Relaxed structures from a DFT study of SiHI3 adsorbed on Si-terminated C49-TiSi2(021) (axes a < c < b)

They can include metastable forms and reference structures, such as a clean host or a free molecule. Learned potentials proposed many of the starting structures, and made any amorphous part.

A slab (HI3Si61Ti30), relaxed in rev-vdW-DF2 with the first 50 atoms held:
95
Lattice="11.7086 0 0 -1.6479 11.592 0 0 0 27.5" pbc="T T F"
Si 1.822 2.099 6
Si 10.859 4.418 6
Si 8.188 6.736 6
Si 5.517 9.055 6
Si 2.845 11.373 6
Si 8.806 2.053 6.371
Si 6.135 4.371 6.371
Si 3.464 6.689 6.371
Si 0.793 9.008 6.371
Si 9.83 11.326 6.371
Ti 7.108 0.096 7.026
Ti 4.437 2.414 7.026
Ti 1.766 4.732 7.026
Ti -0.906 7.051 7.026
Ti 8.132 9.369 7.026
Ti 11.299 2.226 7.299
Ti 8.627 4.544 7.299
Ti 5.956 6.863 7.299
Ti 3.285 9.181 7.299
Ti 0.614 11.499 7.299
Si 9.6 0.269 7.954
Si 6.929 2.587 7.954
Si 4.258 4.906 7.954
Si 1.586 7.224 7.954
Si -1.085 9.543 7.954
Si 4.876 0.222 8.325
Si 2.205 2.541 8.325
Si -0.466 4.859 8.325
Si 8.571 7.177 8.325
Si 5.9 9.496 8.325
Si 0.732 0.844 9.162
Si 9.77 3.162 9.162
Si 7.098 5.481 9.162
Si 4.427 7.799 9.162
Si 1.756 10.117 9.162
Si 7.717 0.797 9.533
Si 5.045 3.115 9.533
Si 2.374 5.434 9.533
Si -0.297 7.752 9.533
Si 8.74 10.07 9.533
Ti 3.347 1.158 10.188
Ti 0.676 3.477 10.188
Ti 9.713 5.795 10.188
Ti 7.042 8.114 10.188
Ti 4.371 10.432 10.188
Ti 10.209 0.97 10.46
Ti 7.538 3.289 10.46
Ti 4.866 5.607 10.46
Ti 2.195 7.926 10.46
Ti -0.476 10.244 10.46
Si 5.844 1.336 11.135
Si 3.172 3.656 11.137
Si 0.502 5.974 11.145
Si 9.539 8.292 11.136
Si 6.867 10.611 11.135
Si 1.149 1.324 11.512
Si 10.183 3.639 11.513
Si 7.516 5.96 11.512
Si 4.84 8.276 11.513
Si 2.17 10.593 11.513
Si 8.714 1.945 12.326
Si 6.045 4.266 12.326
Si 3.365 6.578 12.322
Si 0.698 8.895 12.325
Si 9.739 11.222 12.326
Si 3.931 1.825 12.808
Si 1.258 4.143 12.826
Si 10.29 6.467 12.822
Si 7.619 8.784 12.81
Si 4.948 11.097 12.814
Ti 11.251 2.167 13.331
Ti 8.576 4.49 13.332
Ti 5.914 6.809 13.33
Ti 3.236 9.124 13.336
Ti 0.566 11.452 13.33
Ti 6.463 2.048 13.613
Ti 3.795 4.369 13.619
Ti 10.156 9.009 13.618
Ti 7.484 11.322 13.613
Ti 1.12 6.686 13.65
Si -0.591 4.722 14.329
Si 4.794 0.129 14.369
Si 2.135 2.437 14.364
Si 8.479 7.089 14.364
Si 5.818 9.4 14.37
Si 8.886 2.143 14.643
Si 6.221 4.463 14.644
Si 3.579 6.794 14.632
Si 0.881 9.138 14.634
Si 9.909 11.424 14.643
H 0.992 6.505 15.839
Si 0.999 6.517 17.352
I 2.779 8.078 18.04
I 1.469 4.22 18.051
I 10.493 7.272 18.067

A slab (HI3Si61Ti30), relaxed in rev-vdW-DF2 with the first 50 atoms held:
95
Lattice="11.7086 0 0 -1.6479 11.592 0 0 0 27.5" pbc="T T F"
Si 1.822 2.099 6
Si 10.859 4.418 6
Si 8.188 6.736 6
Si 5.517 9.055 6
Si 2.845 11.373 6
Si 8.806 2.053 6.371
Si 6.135 4.371 6.371
Si 3.464 6.689 6.371
Si 0.793 9.008 6.371
Si 9.83 11.326 6.371
Ti 7.108 0.096 7.026
Ti 4.437 2.414 7.026
Ti 1.766 4.732 7.026
Ti -0.906 7.051 7.026
Ti 8.132 9.369 7.026
Ti 11.299 2.226 7.299
Ti 8.627 4.544 7.299
Ti 5.956 6.863 7.299
Ti 3.285 9.181 7.299
Ti 0.614 11.499 7.299
Si 9.6 0.269 7.954
Si 6.929 2.587 7.954
Si 4.258 4.906 7.954
Si 1.586 7.224 7.954
Si -1.085 9.543 7.954
Si 4.876 0.222 8.325
Si 2.205 2.541 8.325
Si -0.466 4.859 8.325
Si 8.571 7.177 8.325
Si 5.9 9.496 8.325
Si 0.732 0.844 9.162
Si 9.77 3.162 9.162
Si 7.098 5.481 9.162
Si 4.427 7.799 9.162
Si 1.756 10.117 9.162
Si 7.717 0.797 9.533
Si 5.045 3.115 9.533
Si 2.374 5.434 9.533
Si -0.297 7.752 9.533
Si 8.74 10.07 9.533
Ti 3.347 1.158 10.188
Ti 0.676 3.477 10.188
Ti 9.713 5.795 10.188
Ti 7.042 8.114 10.188
Ti 4.371 10.432 10.188
Ti 10.209 0.97 10.46
Ti 7.538 3.289 10.46
Ti 4.866 5.607 10.46
Ti 2.195 7.926 10.46
Ti -0.476 10.244 10.46
Si 5.846 1.336 11.134
Si 3.172 3.655 11.134
Si 0.501 5.974 11.137
Si 9.538 8.292 11.134
Si 6.866 10.612 11.135
Si 1.149 1.324 11.515
Si 10.186 3.642 11.515
Si 7.516 5.962 11.516
Si 4.843 8.278 11.517
Si 2.172 10.596 11.517
Si 8.715 1.947 12.325
Si 6.045 4.267 12.328
Si 3.372 6.584 12.328
Si 0.702 8.902 12.328
Si 9.74 11.223 12.328
Si 3.93 1.824 12.803
Si 1.255 4.14 12.815
Si 10.289 6.463 12.815
Si 7.619 8.784 12.805
Si 4.947 11.097 12.815
Ti 11.248 2.171 13.334
Ti 8.58 4.487 13.335
Ti 5.912 6.807 13.341
Ti 3.236 9.124 13.342
Ti 0.565 11.449 13.34
Ti 6.461 2.048 13.613
Ti 3.789 4.365 13.613
Ti 1.117 6.683 13.619
Ti 10.155 9.003 13.613
Ti 7.484 11.321 13.614
Si -0.556 4.756 14.35
Si 4.792 0.131 14.367
Si 2.14 2.439 14.361
Si 8.482 7.097 14.364
Si 5.82 9.399 14.367
Si 8.884 2.142 14.643
Si 6.213 4.461 14.645
Si 3.549 6.779 14.644
Si 0.87 9.107 14.643
Si 9.908 11.418 14.645
I 0.164 2.501 17.822
I 8.705 4.984 17.801
I 0.746 6.501 17.957
Si 10.994 4.648 18.626
H 10.95 4.606 20.109

A slab (HI3Si61Ti30), relaxed in rev-vdW-DF2 with the first 50 atoms held:
95
Lattice="11.7086 0 0 -1.6479 11.592 0 0 0 27.5" pbc="T T F"
Si 1.822 2.099 6
Si 10.859 4.418 6
Si 8.188 6.736 6
Si 5.517 9.055 6
Si 2.845 11.373 6
Si 8.806 2.053 6.371
Si 6.135 4.371 6.371
Si 3.464 6.689 6.371
Si 0.793 9.008 6.371
Si 9.83 11.326 6.371
Ti 7.108 0.096 7.026
Ti 4.437 2.414 7.026
Ti 1.766 4.732 7.026
Ti -0.906 7.051 7.026
Ti 8.132 9.369 7.026
Ti 11.299 2.226 7.299
Ti 8.627 4.544 7.299
Ti 5.956 6.863 7.299
Ti 3.285 9.181 7.299
Ti 0.614 11.499 7.299
Si 9.6 0.269 7.954
Si 6.929 2.587 7.954
Si 4.258 4.906 7.954
Si 1.586 7.224 7.954
Si -1.085 9.543 7.954
Si 4.876 0.222 8.325
Si 2.205 2.541 8.325
Si -0.466 4.859 8.325
Si 8.571 7.177 8.325
Si 5.9 9.496 8.325
Si 0.732 0.844 9.162
Si 9.77 3.162 9.162
Si 7.098 5.481 9.162
Si 4.427 7.799 9.162
Si 1.756 10.117 9.162
Si 7.717 0.797 9.533
Si 5.045 3.115 9.533
Si 2.374 5.434 9.533
Si -0.297 7.752 9.533
Si 8.74 10.07 9.533
Ti 3.347 1.158 10.188
Ti 0.676 3.477 10.188
Ti 9.713 5.795 10.188
Ti 7.042 8.114 10.188
Ti 4.371 10.432 10.188
Ti 10.209 0.97 10.46
Ti 7.538 3.289 10.46
Ti 4.866 5.607 10.46
Ti 2.195 7.926 10.46
Ti -0.476 10.244 10.46
Si 5.844 1.339 11.137
Si 0.503 5.974 11.137
Si 9.536 8.292 11.136
Si 6.867 10.608 11.136
Si 3.178 3.661 11.165
Si 1.132 1.304 11.505
Si 10.183 3.639 11.505
Si 7.504 5.953 11.51
Si 4.838 8.267 11.51
Si 2.17 10.594 11.505
Si 8.711 1.943 12.323
Si 6.023 4.256 12.32
Si 3.366 6.562 12.32
Si 0.698 8.898 12.323
Si 9.726 11.206 12.323
Si 3.937 1.823 12.846
Si 1.251 4.154 12.845
Si 10.286 6.463 12.811
Si 7.614 8.773 12.813
Si 4.95 11.094 12.811
Ti 11.229 2.169 13.323
Ti 8.586 4.486 13.314
Ti 5.902 6.8 13.337
Ti 3.233 9.132 13.315
Ti 0.567 11.423 13.323
Ti 6.468 2.052 13.618
Ti 1.121 6.693 13.618
Ti 10.151 8.997 13.614
Ti 7.479 11.316 13.614
Ti 3.802 4.381 13.732
Si 1.999 2.305 14.273
Si 4.814 0.11 14.378
Si -0.568 4.782 14.378
Si 8.481 7.073 14.372
Si 5.809 9.392 14.372
Si 8.891 2.145 14.64
Si 6.284 4.476 14.63
Si 3.546 6.85 14.63
Si 0.873 9.104 14.64
Si 9.903 11.411 14.638
I 3.222 3.708 16.567
I 7.001 4.949 17.985
I 3.949 7.619 17.973
Si 4.551 5.229 18.246
H 4.221 4.859 19.657

A slab (HI3Si61Ti30), relaxed in rev-vdW-DF2 with the first 50 atoms held:
95
Lattice="11.7086 0 0 -1.6479 11.592 0 0 0 27.5" pbc="T T F"
Si 1.822 2.099 6
Si 10.859 4.418 6
Si 8.188 6.736 6
Si 5.517 9.055 6
Si 2.845 11.373 6
Si 8.806 2.053 6.371
Si 6.135 4.371 6.371
Si 3.464 6.689 6.371
Si 0.793 9.008 6.371
Si 9.83 11.326 6.371
Ti 7.108 0.096 7.026
Ti 4.437 2.414 7.026
Ti 1.766 4.732 7.026
Ti -0.906 7.051 7.026
Ti 8.132 9.369 7.026
Ti 11.299 2.226 7.299
Ti 8.627 4.544 7.299
Ti 5.956 6.863 7.299
Ti 3.285 9.181 7.299
Ti 0.614 11.499 7.299
Si 9.6 0.269 7.954
Si 6.929 2.587 7.954
Si 4.258 4.906 7.954
Si 1.586 7.224 7.954
Si -1.085 9.543 7.954
Si 4.876 0.222 8.325
Si 2.205 2.541 8.325
Si -0.466 4.859 8.325
Si 8.571 7.177 8.325
Si 5.9 9.496 8.325
Si 0.732 0.844 9.162
Si 9.77 3.162 9.162
Si 7.098 5.481 9.162
Si 4.427 7.799 9.162
Si 1.756 10.117 9.162
Si 7.717 0.797 9.533
Si 5.045 3.115 9.533
Si 2.374 5.434 9.533
Si -0.297 7.752 9.533
Si 8.74 10.07 9.533
Ti 3.347 1.158 10.188
Ti 0.676 3.477 10.188
Ti 9.713 5.795 10.188
Ti 7.042 8.114 10.188
Ti 4.371 10.432 10.188
Ti 10.209 0.97 10.46
Ti 7.538 3.289 10.46
Ti 4.866 5.607 10.46
Ti 2.195 7.926 10.46
Ti -0.476 10.244 10.46
Si 5.844 1.337 11.135
Si 3.172 3.655 11.137
Si 0.501 5.974 11.135
Si 9.537 8.294 11.133
Si 6.869 10.61 11.133
Si 1.149 1.324 11.516
Si 10.186 3.641 11.517
Si 7.515 5.959 11.517
Si 4.842 8.278 11.517
Si 2.171 10.597 11.517
Si 8.717 1.947 12.329
Si 6.044 4.264 12.327
Si 3.37 6.584 12.327
Si 0.701 8.904 12.329
Si 9.738 11.221 12.318
Si 3.928 1.819 12.819
Si 1.247 4.144 12.819
Si 10.287 6.467 12.803
Si 7.618 8.777 12.811
Si 4.955 11.095 12.803
Ti 11.252 2.163 13.339
Ti 8.583 4.486 13.342
Ti 5.906 6.805 13.338
Ti 3.233 9.128 13.342
Ti 0.558 11.445 13.339
Ti 6.464 2.044 13.614
Ti 3.788 4.365 13.618
Ti 1.114 6.687 13.615
Ti 10.151 9.005 13.608
Ti 7.486 11.318 13.608
Si 4.816 0.11 14.361
Si 2.128 2.451 14.361
Si -0.569 4.783 14.362
Si 8.489 7.084 14.37
Si 5.819 9.401 14.37
Si 8.89 2.138 14.648
Si 6.216 4.46 14.644
Si 3.541 6.781 14.644
Si 0.866 9.103 14.648
Si 9.9 11.407 14.639
I 3.069 0.434 17.714
I 0.015 3.062 17.707
I 9.353 10.723 18.287
Si 0.871 0.97 18.678
H 1.026 1.149 20.145

A slab (HI3Si61Ti30), relaxed in rev-vdW-DF2 with the first 50 atoms held:
95
Lattice="11.7086 0 0 -1.6479 11.592 0 0 0 27.5" pbc="T T F"
Si 1.822 2.099 6
Si 10.859 4.418 6
Si 8.188 6.736 6
Si 5.517 9.055 6
Si 2.845 11.373 6
Si 8.806 2.053 6.371
Si 6.135 4.371 6.371
Si 3.464 6.689 6.371
Si 0.793 9.008 6.371
Si 9.83 11.326 6.371
Ti 7.108 0.096 7.026
Ti 4.437 2.414 7.026
Ti 1.766 4.732 7.026
Ti -0.906 7.051 7.026
Ti 8.132 9.369 7.026
Ti 11.299 2.226 7.299
Ti 8.627 4.544 7.299
Ti 5.956 6.863 7.299
Ti 3.285 9.181 7.299
Ti 0.614 11.499 7.299
Si 9.6 0.269 7.954
Si 6.929 2.587 7.954
Si 4.258 4.906 7.954
Si 1.586 7.224 7.954
Si -1.085 9.543 7.954
Si 4.876 0.222 8.325
Si 2.205 2.541 8.325
Si -0.466 4.859 8.325
Si 8.571 7.177 8.325
Si 5.9 9.496 8.325
Si 0.732 0.844 9.162
Si 9.77 3.162 9.162
Si 7.098 5.481 9.162
Si 4.427 7.799 9.162
Si 1.756 10.117 9.162
Si 7.717 0.797 9.533
Si 5.045 3.115 9.533
Si 2.374 5.434 9.533
Si -0.297 7.752 9.533
Si 8.74 10.07 9.533
Ti 3.347 1.158 10.188
Ti 0.676 3.477 10.188
Ti 9.713 5.795 10.188
Ti 7.042 8.114 10.188
Ti 4.371 10.432 10.188
Ti 10.209 0.97 10.46
Ti 7.538 3.289 10.46
Ti 4.866 5.607 10.46
Ti 2.195 7.926 10.46
Ti -0.476 10.244 10.46
Si 5.843 1.338 11.145
Si 3.174 3.655 11.136
Si 0.5 5.974 11.135
Si 9.539 8.292 11.135
Si 6.867 10.61 11.136
Si 1.149 1.323 11.512
Si 10.182 3.64 11.513
Si 7.512 5.956 11.514
Si 4.844 8.279 11.512
Si 2.17 10.594 11.513
Si 8.708 1.943 12.326
Si 6.039 4.256 12.319
Si 3.373 6.585 12.327
Si 0.699 8.901 12.326
Si 9.739 11.221 12.326
Si 3.924 1.828 12.827
Si 1.254 4.148 12.808
Si 10.289 6.461 12.814
Si 7.623 8.778 12.811
Si 4.956 11.097 12.818
Ti 11.258 2.172 13.331
Ti 8.577 4.488 13.337
Ti 5.908 6.813 13.33
Ti 3.238 9.123 13.332
Ti 0.562 11.444 13.331
Ti 6.461 2.05 13.649
Ti 3.792 4.372 13.619
Ti 1.117 6.686 13.613
Ti 10.156 9.003 13.614
Ti 7.489 11.322 13.617
Si 4.763 0.077 14.327
Si 2.113 2.458 14.366
Si -0.547 4.764 14.369
Si 8.486 7.082 14.371
Si 5.823 9.394 14.366
Si 8.922 2.157 14.634
Si 6.221 4.497 14.632
Si 3.544 6.787 14.644
Si 0.871 9.1 14.643
Si 9.916 11.419 14.643
H 6.282 1.901 15.85
Si 6.287 1.913 17.363
I 3.942 1.781 18.05
I 7.336 4.036 18.053
I 5.932 11.561 18.1
